Relaxed structures from a DFT study of the reaction SiCl3CH3(g) → SiCl2CH3* + Cl* (dissociative adsorption; SiCl2CH3 goes to the C atom and Cl to the Si atom) at an atom of a step's edge and the lower terrace's nearest (bare Si and bare C) on otherwise H-covered 4H-SiC(000-1) with bilayer steps

They can include metastable forms and reference structures, such as a clean host or a free molecule. Learned potentials proposed many of the starting structures, and made any amorphous part.

A slab (C81Cl3H73Si81), relaxed in r2SCAN+rVV10 with the first 96 atoms held:
238
Lattice="12.2996 0 0 0 21.3035 0 0 0 25" pbc="T T F"
H 0 0 6
H 3.075 0 6
H 6.15 0 6
H 9.225 0 6
H 1.537 2.663 6
H 4.612 2.663 6
H 7.687 2.663 6
H 10.762 2.663 6
H 0 5.326 6
H 3.075 5.326 6
H 6.15 5.326 6
H 9.225 5.326 6
H 1.537 7.989 6
H 4.612 7.989 6
H 7.687 7.989 6
H 10.762 7.989 6
H 0 10.652 6
H 3.075 10.652 6
H 6.15 10.652 6
H 9.225 10.652 6
H 1.537 13.315 6
H 4.612 13.315 6
H 7.687 13.315 6
H 10.762 13.315 6
H 0 15.978 6
H 3.075 15.978 6
H 6.15 15.978 6
H 9.225 15.978 6
H 1.537 18.641 6
H 4.612 18.641 6
H 7.687 18.641 6
H 10.762 18.641 6
Si 0 0 7.49
Si 3.075 0 7.49
Si 6.15 0 7.49
Si 9.225 0 7.49
Si 1.537 2.663 7.49
Si 4.612 2.663 7.49
Si 7.687 2.663 7.49
Si 10.762 2.663 7.49
Si 0 5.326 7.49
Si 3.075 5.326 7.49
Si 6.15 5.326 7.49
Si 9.225 5.326 7.49
Si 1.537 7.989 7.49
Si 4.612 7.989 7.49
Si 7.687 7.989 7.49
Si 10.762 7.989 7.49
Si 0 10.652 7.49
Si 3.075 10.652 7.49
Si 6.15 10.652 7.49
Si 9.225 10.652 7.49
Si 1.537 13.315 7.49
Si 4.612 13.315 7.49
Si 7.687 13.315 7.49
Si 10.762 13.315 7.49
Si 0 15.978 7.49
Si 3.075 15.978 7.49
Si 6.15 15.978 7.49
Si 9.225 15.978 7.49
Si 1.537 18.641 7.49
Si 4.612 18.641 7.49
Si 7.687 18.641 7.49
Si 10.762 18.641 7.49
C 0 1.775 8.117
C 3.075 1.775 8.117
C 6.15 1.775 8.117
C 9.225 1.775 8.117
C 1.537 4.438 8.117
C 4.612 4.438 8.117
C 7.687 4.438 8.117
C 10.762 4.438 8.117
C 0 7.101 8.117
C 3.075 7.101 8.117
C 6.15 7.101 8.117
C 9.225 7.101 8.117
C 1.537 9.764 8.117
C 4.612 9.764 8.117
C 7.687 9.764 8.117
C 10.762 9.764 8.117
C 0 12.427 8.117
C 3.075 12.427 8.117
C 6.15 12.427 8.117
C 9.225 12.427 8.117
C 1.537 15.09 8.117
C 4.612 15.09 8.117
C 7.687 15.09 8.117
C 10.762 15.09 8.117
C 0 17.753 8.117
C 3.075 17.753 8.117
C 6.15 17.753 8.117
C 9.225 17.753 8.117
C 1.537 20.416 8.117
C 4.612 20.416 8.117
C 7.687 20.416 8.117
C 10.762 20.416 8.117
Si 0.002 1.782 10.002
Si 3.078 1.791 10
Si 6.146 1.792 10.002
Si 9.223 1.782 10.002
Si 1.544 4.442 9.998
Si 7.681 4.441 9.999
Si 10.763 4.439 9.998
Si 4.612 4.507 10.038
Si 6.094 7.047 10.023
Si 0.01 7.093 9.997
Si 3.128 7.063 10.027
Si 9.22 7.091 9.994
Si 1.537 9.752 9.995
Si 4.583 9.757 9.982
Si 7.708 9.76 9.98
Si 10.769 9.756 9.995
Si 0 12.421 9.997
Si 3.067 12.422 9.996
Si 6.148 12.422 9.993
Si 9.23 12.424 9.995
Si 1.536 15.089 10.007
Si 4.611 15.089 10.007
Si 7.687 15.089 10.007
Si 10.763 15.09 10.007
Si 0 17.749 10.014
Si 3.074 17.749 10.014
Si 6.149 17.749 10.014
Si 9.224 17.749 10.014
Si 1.538 20.427 9.986
Si 4.612 20.428 9.986
Si 7.686 20.427 9.986
Si 10.762 20.425 9.986
C 1.54 0.891 10.59
C 4.612 0.891 10.59
C 7.685 0.891 10.59
C 10.762 0.889 10.591
C 0.001 3.556 10.591
C 3.076 3.558 10.589
C 6.148 3.56 10.594
C 9.224 3.557 10.591
C 1.542 6.216 10.583
C 4.615 6.232 10.634
C 7.684 6.222 10.582
C 10.763 6.217 10.581
C 0 8.871 10.632
C 3.07 8.873 10.627
C 6.152 8.888 10.608
C 9.227 8.871 10.629
C 1.535 11.53 10.63
C 4.609 11.53 10.628
C 7.689 11.531 10.627
C 10.762 11.53 10.63
C -0.001 14.192 10.629
C 3.074 14.191 10.63
C 6.149 14.19 10.629
C 9.224 14.191 10.63
C 0 19.537 10.568
C 3.075 19.536 10.568
C 6.149 19.536 10.568
C 9.224 19.536 10.568
C 1.537 16.864 10.665
C 4.612 16.863 10.665
C 7.686 16.863 10.665
C 10.761 16.864 10.665
H 1.541 0.888 11.692
H 4.611 0.888 11.692
H 7.686 0.887 11.692
H 10.762 0.884 11.692
H 0 3.559 11.692
H 3.056 3.552 11.689
H 6.163 3.565 11.695
H 9.224 3.559 11.693
H 1.541 6.187 11.683
H 7.68 6.189 11.682
H 10.764 6.194 11.681
H 0 19.586 11.662
H 3.075 19.586 11.662
H 6.149 19.586 11.662
H 9.224 19.586 11.662
Si 6.131 9.076 12.391
Si 3.049 8.833 12.492
Si 9.241 8.845 12.498
Si 0 8.858 12.509
Si 1.529 11.504 12.516
Si 4.6 11.524 12.507
Si 7.69 11.525 12.505
Si 10.765 11.506 12.516
Si 3.073 14.167 12.515
Si 6.147 14.168 12.514
Si 9.222 14.167 12.515
Si 12.298 14.166 12.515
Si 1.537 16.835 12.564
Si 4.611 16.835 12.563
Si 7.686 16.835 12.563
Si 10.76 16.835 12.564
H 4.07 5.419 12.919
H 3.027 7.449 13.026
H 9.239 7.452 13.035
H 12.296 7.461 13.043
C 1.536 9.73 13.12
C 4.6 9.693 13.135
C 7.678 9.692 13.124
C 10.758 9.728 13.122
C 3.069 12.383 13.122
C 6.146 12.379 13.116
C 9.223 12.38 13.121
C 12.297 12.39 13.118
C 1.536 15.038 13.117
C 4.611 15.038 13.116
C 7.685 15.037 13.116
C 10.759 15.038 13.117
C 3.074 17.588 13.316
C 6.148 17.588 13.316
C 9.223 17.588 13.316
C 12.298 17.587 13.316
H 3.075 18.679 13.301
H 6.149 18.678 13.301
H 9.221 18.678 13.301
H 12.297 18.677 13.302
H 4.463 3.905 13.767
C 3.991 4.884 13.879
H 2.941 4.744 14.144
H 1.54 9.724 14.22
H 4.648 9.719 14.229
H 7.631 9.717 14.219
H 10.759 9.726 14.221
H 3.071 12.391 14.222
H 6.148 12.393 14.216
H 9.221 12.39 14.221
H 12.297 12.397 14.219
H 1.536 15.029 14.218
H 4.611 15.03 14.217
H 7.685 15.029 14.217
H 10.76 15.029 14.218
Cl 6.558 6.711 14.374
H 3.074 17.289 14.373
H 6.149 17.288 14.372
H 9.223 17.289 14.373
H 12.298 17.287 14.373
Si 4.87 5.828 15.171
Cl 3.748 7.316 16.016
Cl 5.524 4.635 16.697

A slab (C81Cl3H73Si81), relaxed in r2SCAN+rVV10 with the first 96 atoms held:
238
Lattice="12.2996 0 0 0 21.3035 0 0 0 25" pbc="T T F"
H 0 0 6
H 3.075 0 6
H 6.15 0 6
H 9.225 0 6
H 1.537 2.663 6
H 4.612 2.663 6
H 7.687 2.663 6
H 10.762 2.663 6
H 0 5.326 6
H 3.075 5.326 6
H 6.15 5.326 6
H 9.225 5.326 6
H 1.537 7.989 6
H 4.612 7.989 6
H 7.687 7.989 6
H 10.762 7.989 6
H 0 10.652 6
H 3.075 10.652 6
H 6.15 10.652 6
H 9.225 10.652 6
H 1.537 13.315 6
H 4.612 13.315 6
H 7.687 13.315 6
H 10.762 13.315 6
H 0 15.978 6
H 3.075 15.978 6
H 6.15 15.978 6
H 9.225 15.978 6
H 1.537 18.641 6
H 4.612 18.641 6
H 7.687 18.641 6
H 10.762 18.641 6
Si 0 0 7.49
Si 3.075 0 7.49
Si 6.15 0 7.49
Si 9.225 0 7.49
Si 1.537 2.663 7.49
Si 4.612 2.663 7.49
Si 7.687 2.663 7.49
Si 10.762 2.663 7.49
Si 0 5.326 7.49
Si 3.075 5.326 7.49
Si 6.15 5.326 7.49
Si 9.225 5.326 7.49
Si 1.537 7.989 7.49
Si 4.612 7.989 7.49
Si 7.687 7.989 7.49
Si 10.762 7.989 7.49
Si 0 10.652 7.49
Si 3.075 10.652 7.49
Si 6.15 10.652 7.49
Si 9.225 10.652 7.49
Si 1.537 13.315 7.49
Si 4.612 13.315 7.49
Si 7.687 13.315 7.49
Si 10.762 13.315 7.49
Si 0 15.978 7.49
Si 3.075 15.978 7.49
Si 6.15 15.978 7.49
Si 9.225 15.978 7.49
Si 1.537 18.641 7.49
Si 4.612 18.641 7.49
Si 7.687 18.641 7.49
Si 10.762 18.641 7.49
C 0 1.775 8.117
C 3.075 1.775 8.117
C 6.15 1.775 8.117
C 9.225 1.775 8.117
C 1.537 4.438 8.117
C 4.612 4.438 8.117
C 7.687 4.438 8.117
C 10.762 4.438 8.117
C 0 7.101 8.117
C 3.075 7.101 8.117
C 6.15 7.101 8.117
C 9.225 7.101 8.117
C 1.537 9.764 8.117
C 4.612 9.764 8.117
C 7.687 9.764 8.117
C 10.762 9.764 8.117
C 0 12.427 8.117
C 3.075 12.427 8.117
C 6.15 12.427 8.117
C 9.225 12.427 8.117
C 1.537 15.09 8.117
C 4.612 15.09 8.117
C 7.687 15.09 8.117
C 10.762 15.09 8.117
C 0 17.753 8.117
C 3.075 17.753 8.117
C 6.15 17.753 8.117
C 9.225 17.753 8.117
C 1.537 20.416 8.117
C 4.612 20.416 8.117
C 7.687 20.416 8.117
C 10.762 20.416 8.117
Si 0.003 1.782 10.002
Si 3.079 1.794 10.002
Si 6.146 1.793 10.002
Si 9.224 1.78 10.001
Si 1.547 4.443 10
Si 7.68 4.441 9.999
Si 10.765 4.438 9.997
Si 4.612 4.511 10.042
Si 6.092 7.046 10.019
Si 0.012 7.093 9.997
Si 3.13 7.061 10.028
Si 9.22 7.092 9.992
Si 1.537 9.75 9.996
Si 4.58 9.755 9.983
Si 7.706 9.76 9.979
Si 10.768 9.756 9.995
Si 0 12.42 9.997
Si 3.066 12.422 9.995
Si 6.146 12.421 9.993
Si 9.23 12.423 9.995
Si 1.535 15.089 10.007
Si 4.61 15.089 10.007
Si 7.686 15.089 10.006
Si 10.762 15.089 10.007
Si 0 17.749 10.014
Si 3.074 17.749 10.014
Si 6.149 17.749 10.014
Si 9.224 17.749 10.014
Si 1.539 20.428 9.986
Si 4.612 20.429 9.986
Si 7.686 20.427 9.986
Si 10.762 20.425 9.986
C 1.54 0.891 10.59
C 4.613 0.891 10.591
C 7.685 0.891 10.59
C 10.762 0.889 10.59
C 0.001 3.556 10.591
C 3.078 3.561 10.594
C 6.149 3.56 10.595
C 9.226 3.556 10.589
C 1.542 6.217 10.583
C 4.617 6.234 10.63
C 7.686 6.223 10.578
C 10.763 6.217 10.581
C 3.068 8.87 10.632
C 6.151 8.888 10.608
C 9.225 8.873 10.626
C 12.297 8.87 10.633
C 1.534 11.529 10.63
C 4.607 11.529 10.628
C 7.688 11.53 10.627
C 10.761 11.53 10.63
C 3.073 14.191 10.63
C 6.148 14.189 10.629
C 9.223 14.191 10.63
C 12.298 14.191 10.629
C 0 19.537 10.568
C 3.075 19.536 10.568
C 6.149 19.536 10.568
C 9.224 19.536 10.568
C 1.536 16.863 10.665
C 4.611 16.862 10.665
C 7.686 16.862 10.665
C 10.761 16.863 10.665
H 1.54 0.888 11.692
H 4.612 0.889 11.692
H 7.686 0.885 11.692
H 10.763 0.883 11.692
H 0.003 3.558 11.692
H 3.069 3.57 11.696
H 6.153 3.568 11.697
H 9.231 3.551 11.69
H 1.548 6.185 11.682
H 7.681 6.196 11.676
H 10.771 6.197 11.681
H 0 19.586 11.662
H 3.075 19.586 11.662
H 6.149 19.586 11.662
H 9.224 19.585 11.662
Si 6.129 9.076 12.391
Si 3.047 8.825 12.5
Si 9.237 8.85 12.494
Si 12.296 8.857 12.509
Si 1.527 11.502 12.516
Si 4.597 11.523 12.507
Si 7.686 11.523 12.504
Si 10.763 11.505 12.517
Si 3.071 14.166 12.515
Si 6.146 14.167 12.513
Si 9.221 14.165 12.515
Si 12.296 14.165 12.515
Si 1.535 16.834 12.564
Si 4.61 16.834 12.563
Si 7.684 16.834 12.563
Si 10.759 16.833 12.564
H 9.234 7.453 13.017
H 12.284 7.459 13.046
H 3.036 7.447 13.056
C 1.532 9.728 13.121
C 4.598 9.694 13.135
C 7.674 9.688 13.126
C 10.753 9.726 13.123
C 3.066 12.382 13.122
C 6.143 12.378 13.116
C 9.22 12.378 13.122
C 12.294 12.389 13.118
C 1.534 15.037 13.117
C 4.609 15.037 13.117
C 7.683 15.036 13.117
C 10.757 15.036 13.117
C 3.073 17.587 13.316
C 6.147 17.587 13.316
C 9.222 17.587 13.316
C 12.297 17.585 13.316
H 3.073 18.678 13.302
H 6.147 18.677 13.302
H 9.22 18.677 13.301
H 12.296 18.676 13.302
H 9.134 5.325 13.583
Cl 5.96 6.412 13.848
H 8.165 3.891 13.975
H 1.531 9.726 14.221
H 4.651 9.722 14.23
H 7.633 9.717 14.22
H 10.752 9.724 14.222
H 3.069 12.391 14.222
H 6.146 12.392 14.217
H 9.218 12.388 14.222
H 12.296 12.396 14.219
H 1.534 15.029 14.218
H 4.61 15.029 14.217
H 7.683 15.028 14.217
H 10.759 15.028 14.218
C 8.65 4.776 14.392
H 3.073 17.288 14.373
H 6.147 17.287 14.373
H 9.222 17.287 14.373
H 12.297 17.285 14.373
H 9.407 4.461 15.112
Si 7.387 5.828 15.21
Cl 8.225 7.479 16.08
Cl 6.429 4.775 16.675

A slab (C81Cl3H73Si81), relaxed in r2SCAN+rVV10 with the first 96 atoms held:
238
Lattice="12.2996 0 0 0 21.3035 0 0 0 25" pbc="T T F"
H 0 0 6
H 3.075 0 6
H 6.15 0 6
H 9.225 0 6
H 1.537 2.663 6
H 4.612 2.663 6
H 7.687 2.663 6
H 10.762 2.663 6
H 0 5.326 6
H 3.075 5.326 6
H 6.15 5.326 6
H 9.225 5.326 6
H 1.537 7.989 6
H 4.612 7.989 6
H 7.687 7.989 6
H 10.762 7.989 6
H 0 10.652 6
H 3.075 10.652 6
H 6.15 10.652 6
H 9.225 10.652 6
H 1.537 13.315 6
H 4.612 13.315 6
H 7.687 13.315 6
H 10.762 13.315 6
H 0 15.978 6
H 3.075 15.978 6
H 6.15 15.978 6
H 9.225 15.978 6
H 1.537 18.641 6
H 4.612 18.641 6
H 7.687 18.641 6
H 10.762 18.641 6
Si 0 0 7.49
Si 3.075 0 7.49
Si 6.15 0 7.49
Si 9.225 0 7.49
Si 1.537 2.663 7.49
Si 4.612 2.663 7.49
Si 7.687 2.663 7.49
Si 10.762 2.663 7.49
Si 0 5.326 7.49
Si 3.075 5.326 7.49
Si 6.15 5.326 7.49
Si 9.225 5.326 7.49
Si 1.537 7.989 7.49
Si 4.612 7.989 7.49
Si 7.687 7.989 7.49
Si 10.762 7.989 7.49
Si 0 10.652 7.49
Si 3.075 10.652 7.49
Si 6.15 10.652 7.49
Si 9.225 10.652 7.49
Si 1.537 13.315 7.49
Si 4.612 13.315 7.49
Si 7.687 13.315 7.49
Si 10.762 13.315 7.49
Si 0 15.978 7.49
Si 3.075 15.978 7.49
Si 6.15 15.978 7.49
Si 9.225 15.978 7.49
Si 1.537 18.641 7.49
Si 4.612 18.641 7.49
Si 7.687 18.641 7.49
Si 10.762 18.641 7.49
C 0 1.775 8.117
C 3.075 1.775 8.117
C 6.15 1.775 8.117
C 9.225 1.775 8.117
C 1.537 4.438 8.117
C 4.612 4.438 8.117
C 7.687 4.438 8.117
C 10.762 4.438 8.117
C 0 7.101 8.117
C 3.075 7.101 8.117
C 6.15 7.101 8.117
C 9.225 7.101 8.117
C 1.537 9.764 8.117
C 4.612 9.764 8.117
C 7.687 9.764 8.117
C 10.762 9.764 8.117
C 0 12.427 8.117
C 3.075 12.427 8.117
C 6.15 12.427 8.117
C 9.225 12.427 8.117
C 1.537 15.09 8.117
C 4.612 15.09 8.117
C 7.687 15.09 8.117
C 10.762 15.09 8.117
C 0 17.753 8.117
C 3.075 17.753 8.117
C 6.15 17.753 8.117
C 9.225 17.753 8.117
C 1.537 20.416 8.117
C 4.612 20.416 8.117
C 7.687 20.416 8.117
C 10.762 20.416 8.117
Si 0.002 1.782 10.002
Si 3.079 1.794 10.002
Si 6.146 1.793 10.002
Si 9.223 1.782 10.002
Si 1.546 4.442 10
Si 7.68 4.44 9.999
Si 10.763 4.438 9.998
Si 4.613 4.509 10.04
Si 6.092 7.045 10.02
Si 0.011 7.092 9.997
Si 3.131 7.059 10.027
Si 9.221 7.09 9.992
Si 1.537 9.751 9.995
Si 4.581 9.756 9.983
Si 7.707 9.758 9.981
Si 10.767 9.755 9.995
Si -0.001 12.42 9.996
Si 3.066 12.423 9.995
Si 6.147 12.422 9.992
Si 9.229 12.423 9.995
Si 1.535 15.09 10.007
Si 4.61 15.089 10.006
Si 7.687 15.089 10.006
Si 10.762 15.09 10.007
Si -0.001 17.75 10.014
Si 3.074 17.75 10.014
Si 6.149 17.75 10.014
Si 9.224 17.749 10.014
Si 1.539 20.428 9.986
Si 4.612 20.429 9.986
Si 7.686 20.428 9.986
Si 10.762 20.426 9.986
C 1.54 0.891 10.59
C 4.613 0.891 10.59
C 7.685 0.891 10.59
C 10.762 0.89 10.59
C 0.001 3.556 10.59
C 3.078 3.56 10.593
C 6.148 3.56 10.594
C 9.225 3.557 10.591
C 1.543 6.217 10.583
C 4.617 6.232 10.626
C 7.686 6.222 10.579
C 10.763 6.217 10.581
C 3.068 8.871 10.63
C 6.149 8.887 10.612
C 9.226 8.87 10.63
C 12.298 8.871 10.632
C 1.534 11.53 10.629
C 4.608 11.531 10.627
C 7.688 11.53 10.627
C 10.761 11.529 10.63
C 3.073 14.192 10.629
C 6.148 14.19 10.629
C 9.223 14.191 10.63
C 12.298 14.192 10.629
C 0 19.537 10.568
C 3.075 19.536 10.568
C 6.149 19.536 10.568
C 9.224 19.536 10.568
C 1.536 16.864 10.665
C 4.611 16.863 10.665
C 7.686 16.863 10.665
C 10.761 16.864 10.665
H 1.54 0.887 11.691
H 4.613 0.889 11.692
H 7.685 0.887 11.692
H 10.762 0.884 11.692
H 0.002 3.558 11.692
H 3.07 3.569 11.695
H 6.156 3.566 11.695
H 9.223 3.559 11.692
H 1.546 6.185 11.682
H 7.7 6.189 11.679
H 10.763 6.194 11.681
H 0 19.586 11.662
H 3.075 19.587 11.662
H 6.149 19.586 11.662
H 9.224 19.586 11.662
Si 6.129 9.08 12.394
Si 3.048 8.832 12.494
Si 9.238 8.841 12.5
Si 12.297 8.858 12.508
Si 1.528 11.506 12.515
Si 4.597 11.529 12.505
Si 7.687 11.523 12.505
Si 10.763 11.505 12.516
Si 3.071 14.169 12.514
Si 6.146 14.169 12.513
Si 9.221 14.166 12.515
Si 12.296 14.166 12.515
Si 1.535 16.835 12.563
Si 4.61 16.836 12.563
Si 7.685 16.835 12.563
Si 10.759 16.834 12.563
H 9.232 7.449 13.04
H 3.04 7.451 13.05
H 12.296 7.462 13.046
C 1.533 9.731 13.121
C 4.596 9.702 13.136
C 7.677 9.689 13.127
C 10.755 9.726 13.122
C 3.066 12.385 13.122
C 6.144 12.38 13.116
C 9.221 12.379 13.122
C 12.294 12.39 13.118
C 1.534 15.039 13.117
C 4.609 15.038 13.116
C 7.684 15.037 13.117
C 10.757 15.037 13.117
C 3.073 17.588 13.316
C 6.148 17.588 13.316
C 9.222 17.588 13.316
C 12.296 17.586 13.316
H 3.073 18.679 13.301
H 6.148 18.678 13.301
H 9.22 18.678 13.301
H 12.295 18.677 13.302
Cl 5.962 6.457 13.811
H 1.53 9.733 14.221
H 4.653 9.746 14.23
H 7.634 9.72 14.221
H 10.757 9.726 14.222
H 3.069 12.394 14.222
H 6.145 12.392 14.217
H 9.219 12.389 14.222
H 12.296 12.397 14.219
H 1.534 15.03 14.218
H 4.61 15.03 14.217
H 7.684 15.029 14.218
H 10.759 15.029 14.218
H 3.073 17.288 14.372
H 6.148 17.288 14.372
H 9.222 17.288 14.373
H 12.297 17.286 14.373
H 3.243 5.895 15.641
H 3.312 7.658 15.558
Si 5.536 6.694 15.804
C 3.721 6.781 16.062
Cl 6.427 8.411 16.481
Cl 6.347 5.117 16.808
H 3.495 6.839 17.127

A slab (C81Cl3H73Si81), relaxed in r2SCAN+rVV10 with the first 96 atoms held:
238
Lattice="12.2996 0 0 0 21.3035 0 0 0 25" pbc="T T F"
H 0 0 6
H 3.075 0 6
H 6.15 0 6
H 9.225 0 6
H 1.537 2.663 6
H 4.612 2.663 6
H 7.687 2.663 6
H 10.762 2.663 6
H 0 5.326 6
H 3.075 5.326 6
H 6.15 5.326 6
H 9.225 5.326 6
H 1.537 7.989 6
H 4.612 7.989 6
H 7.687 7.989 6
H 10.762 7.989 6
H 0 10.652 6
H 3.075 10.652 6
H 6.15 10.652 6
H 9.225 10.652 6
H 1.537 13.315 6
H 4.612 13.315 6
H 7.687 13.315 6
H 10.762 13.315 6
H 0 15.978 6
H 3.075 15.978 6
H 6.15 15.978 6
H 9.225 15.978 6
H 1.537 18.641 6
H 4.612 18.641 6
H 7.687 18.641 6
H 10.762 18.641 6
Si 0 0 7.49
Si 3.075 0 7.49
Si 6.15 0 7.49
Si 9.225 0 7.49
Si 1.537 2.663 7.49
Si 4.612 2.663 7.49
Si 7.687 2.663 7.49
Si 10.762 2.663 7.49
Si 0 5.326 7.49
Si 3.075 5.326 7.49
Si 6.15 5.326 7.49
Si 9.225 5.326 7.49
Si 1.537 7.989 7.49
Si 4.612 7.989 7.49
Si 7.687 7.989 7.49
Si 10.762 7.989 7.49
Si 0 10.652 7.49
Si 3.075 10.652 7.49
Si 6.15 10.652 7.49
Si 9.225 10.652 7.49
Si 1.537 13.315 7.49
Si 4.612 13.315 7.49
Si 7.687 13.315 7.49
Si 10.762 13.315 7.49
Si 0 15.978 7.49
Si 3.075 15.978 7.49
Si 6.15 15.978 7.49
Si 9.225 15.978 7.49
Si 1.537 18.641 7.49
Si 4.612 18.641 7.49
Si 7.687 18.641 7.49
Si 10.762 18.641 7.49
C 0 1.775 8.117
C 3.075 1.775 8.117
C 6.15 1.775 8.117
C 9.225 1.775 8.117
C 1.537 4.438 8.117
C 4.612 4.438 8.117
C 7.687 4.438 8.117
C 10.762 4.438 8.117
C 0 7.101 8.117
C 3.075 7.101 8.117
C 6.15 7.101 8.117
C 9.225 7.101 8.117
C 1.537 9.764 8.117
C 4.612 9.764 8.117
C 7.687 9.764 8.117
C 10.762 9.764 8.117
C 0 12.427 8.117
C 3.075 12.427 8.117
C 6.15 12.427 8.117
C 9.225 12.427 8.117
C 1.537 15.09 8.117
C 4.612 15.09 8.117
C 7.687 15.09 8.117
C 10.762 15.09 8.117
C 0 17.753 8.117
C 3.075 17.753 8.117
C 6.15 17.753 8.117
C 9.225 17.753 8.117
C 1.537 20.416 8.117
C 4.612 20.416 8.117
C 7.687 20.416 8.117
C 10.762 20.416 8.117
Si 0 1.779 10.002
Si 3.075 1.78 10.002
Si 6.151 1.78 10.002
Si 9.224 1.78 10.002
Si 1.538 4.443 9.998
Si 4.615 4.445 10.018
Si 7.688 4.445 10
Si 10.762 4.441 9.998
Si -0.001 7.103 10
Si 3.072 7.109 10.015
Si 6.157 7.112 10.012
Si 9.226 7.103 9.998
Si 1.534 9.761 9.999
Si 4.605 9.765 9.992
Si 7.694 9.767 9.992
Si 10.762 9.76 9.999
Si 3.072 12.422 9.999
Si 6.149 12.419 9.999
Si 9.225 12.421 9.999
Si 12.298 12.421 9.999
Si 1.536 15.088 10.008
Si 4.611 15.087 10.008
Si 7.686 15.086 10.009
Si 10.761 15.087 10.009
Si -0.001 17.746 10.015
Si 3.074 17.745 10.015
Si 6.149 17.745 10.015
Si 9.224 17.745 10.015
Si 1.537 20.422 9.986
Si 4.612 20.422 9.986
Si 7.687 20.422 9.986
Si 10.762 20.422 9.986
C 4.619 6.232 10.483
C 1.538 0.889 10.591
C 4.613 0.889 10.591
C 7.687 0.889 10.591
C 10.762 0.889 10.591
C 0 3.555 10.591
C 3.073 3.555 10.596
C 6.154 3.554 10.597
C 9.225 3.556 10.591
C 1.535 6.216 10.587
C 7.692 6.222 10.584
C 10.763 6.216 10.582
C 3.071 8.88 10.633
C 6.152 8.893 10.603
C 9.224 8.874 10.63
C 12.298 8.873 10.632
C 1.535 11.533 10.631
C 4.609 11.532 10.631
C 7.687 11.532 10.632
C 10.761 11.531 10.631
C 3.073 14.193 10.629
C 6.149 14.191 10.629
C 9.224 14.192 10.63
C 12.298 14.193 10.629
C 0 19.536 10.568
C 3.075 19.536 10.568
C 6.15 19.536 10.568
C 9.224 19.536 10.568
C 1.537 16.865 10.664
C 4.612 16.864 10.664
C 7.686 16.863 10.665
C 10.761 16.864 10.665
H 1.537 0.883 11.692
H 4.613 0.883 11.692
H 7.688 0.886 11.692
H 10.761 0.884 11.692
H 0 3.559 11.692
H 3.057 3.553 11.696
H 6.173 3.551 11.697
H 9.224 3.558 11.692
H 1.529 6.196 11.686
H 7.691 6.21 11.683
H 10.761 6.199 11.682
H 0 19.583 11.662
H 3.075 19.583 11.662
H 6.15 19.583 11.662
H 9.225 19.583 11.662
Si 9.226 8.849 12.51
Si 3.063 8.855 12.511
Si 6.128 8.872 12.466
Si 12.295 8.863 12.513
Si 1.533 11.51 12.521
Si 4.608 11.507 12.518
Si 7.679 11.498 12.52
Si 10.759 11.508 12.521
Si 3.073 14.167 12.517
Si 6.147 14.163 12.517
Si 9.22 14.162 12.518
Si 12.297 14.167 12.517
Si 1.536 16.836 12.565
Si 4.611 16.835 12.565
Si 7.685 16.834 12.565
Si 10.759 16.834 12.566
H 9.244 7.447 13.026
H 3.056 7.45 13.022
H 12.296 7.46 13.036
H 4.676 5.475 13.052
C 1.531 9.73 13.122
C 4.601 9.715 13.124
C 7.675 9.695 13.122
C 10.756 9.728 13.121
C 3.071 12.389 13.118
C 6.146 12.382 13.119
C 9.217 12.382 13.119
C 12.295 12.391 13.118
C 1.535 15.042 13.115
C 4.611 15.04 13.116
C 7.684 15.039 13.116
C 10.758 15.04 13.116
C 3.074 17.592 13.315
C 6.148 17.592 13.315
C 9.222 17.591 13.315
C 12.297 17.591 13.315
H 3.075 18.682 13.302
H 6.149 18.682 13.302
H 9.221 18.682 13.302
H 12.295 18.682 13.302
H 4.555 3.814 13.686
C 4.571 4.871 13.959
Cl 7.755 4.758 14.193
H 1.532 9.732 14.221
H 4.621 9.716 14.222
H 7.661 9.695 14.22
H 10.756 9.729 14.22
H 3.072 12.398 14.219
H 6.145 12.394 14.219
H 9.22 12.392 14.22
H 12.296 12.4 14.218
H 1.535 15.032 14.216
H 4.611 15.03 14.216
H 7.684 15.029 14.217
H 10.759 15.03 14.217
H 3.626 5.127 14.442
H 3.073 17.292 14.371
H 6.148 17.292 14.371
H 9.222 17.291 14.372
H 12.297 17.291 14.371
Si 5.972 5.184 15.097
Cl 6.019 7.129 15.727
Cl 5.829 4.007 16.762
